Relaxed crystal structures

RhSn2 (I4/mcm), relaxed in PBE:
{"group": "I4/mcm", "cell": {"a": 6.495, "c": 5.76}, "sites": [["Rh", "4a", 0, 0, 0.25], ["Sn", "8h", 0.1624, 0.6624, 0]]}

Rh2Sn (Pnma), relaxed in PBE:
{"group": "Pnma", "cell": {"a": 5.597, "b": 4.262, "c": 8.119}, "sites": [["Rh", "4c", 0.0474, 0.25, 0.7251], ["Rh", "4c", 0.1673, 0.25, 0.0693], ["Sn", "4c", 0.1897, 0.25, 0.3985]]}

RhSn (P213), relaxed in PBE:
{"group": "P2_13", "cell": {"a": 5.203}, "sites": [["Rh", "4a", 0.1435, 0.1435, 0.1435], ["Sn", "4a", 0.8399, 0.8399, 0.8399]]}

Rh3Sn (Pm-3m), relaxed in PBE:
{"group": "Pm-3m", "cell": {"a": 3.958}, "sites": [["Sn", "1a", 0, 0, 0], ["Rh", "3c", 0, 0.5, 0.5]]}

Rh3Sn (P63/mmc), relaxed in PBE:
{"group": "P6_3/mmc", "cell": {"a": 5.643, "c": 4.499}, "sites": [["Sn", "2c", "1/3", "2/3", 0.25], ["Rh", "6h", 0.8371, 0.6742, 0.25]]}

Rh3Sn (I4/mmm), relaxed in PBE:
{"group": "I4/mmm", "cell": {"a": 4.021, "c": 7.664}, "sites": [["Sn", "2a", 0, 0, 0], ["Rh", "2b", 0, 0, 0.5], ["Rh", "4d", 0, 0.5, 0.25]]}

Rh4Sn (I4/m), relaxed in PBE:
{"group": "I4/m", "cell": {"a": 6.194, "c": 3.959}, "sites": [["Sn", "2a", 0, 0, 0], ["Rh", "8h", 0.1924, 0.3992, 0]]}

Rh3Sn (Pmmn), relaxed in PBE:
{"group": "Pmmn", "origin": 2, "cell": {"a": 5.678, "b": 4.571, "c": 4.781}, "sites": [["Sn", "2a", 0.25, 0.25, 0.6729], ["Rh", "2b", 0.25, 0.75, 0.3145], ["Rh", "4f", 0.0038, 0.25, 0.1727]]}

Rh3Sn2 (P-6m2), relaxed in PBE:
{"group": "P-6m2", "cell": {"a": 4.379, "c": 5.522}, "sites": [["Rh", "2g", 0, 0, 0.2527], ["Rh", "1e", "2/3", "1/3", 0], ["Sn", "1c", "1/3", "2/3", 0], ["Sn", "1f", "2/3", "1/3", 0.5]]}

Rh3Sn (I4/mmm), relaxed in PBE:
{"group": "I4/mmm", "cell": {"a": 3.99, "c": 15.547}, "sites": [["Sn", "4e", 0, 0, 0.1236], ["Rh", "4e", 0, 0, 0.3732], ["Rh", "4c", 0, 0.5, 0], ["Rh", "4d", 0, 0.5, 0.25]]}

Rh3Sn (P4/mmm), relaxed in PBE:
{"group": "P4/mmm", "cell": {"a": 4.004, "c": 11.584}, "sites": [["Sn", "1a", 0, 0, 0], ["Rh", "1c", 0.5, 0.5, 0], ["Sn", "2h", 0.5, 0.5, 0.3343], ["Rh", "2g", 0, 0, 0.3313], ["Rh", "4i", 0, 0.5, 0.1644], ["Rh", "2e", 0, 0.5, 0.5]]}

Rh3Sn (I4/mmm), relaxed in PBE:
{"group": "I4/mmm", "cell": {"a": 4, "c": 38.681}, "sites": [["Sn", "2a", 0, 0, 0], ["Sn", "4e", 0, 0, 0.3004], ["Sn", "4e", 0, 0, 0.3996], ["Rh", "2b", 0, 0, 0.5], ["Rh", "4e", 0, 0, 0.0991], ["Rh", "4e", 0, 0, 0.2005], ["Rh", "8g", 0, 0.5, 0.0493], ["Rh", "8g", 0, 0.5, 0.1499], ["Rh", "4d", 0, 0.5, 0.25]]}
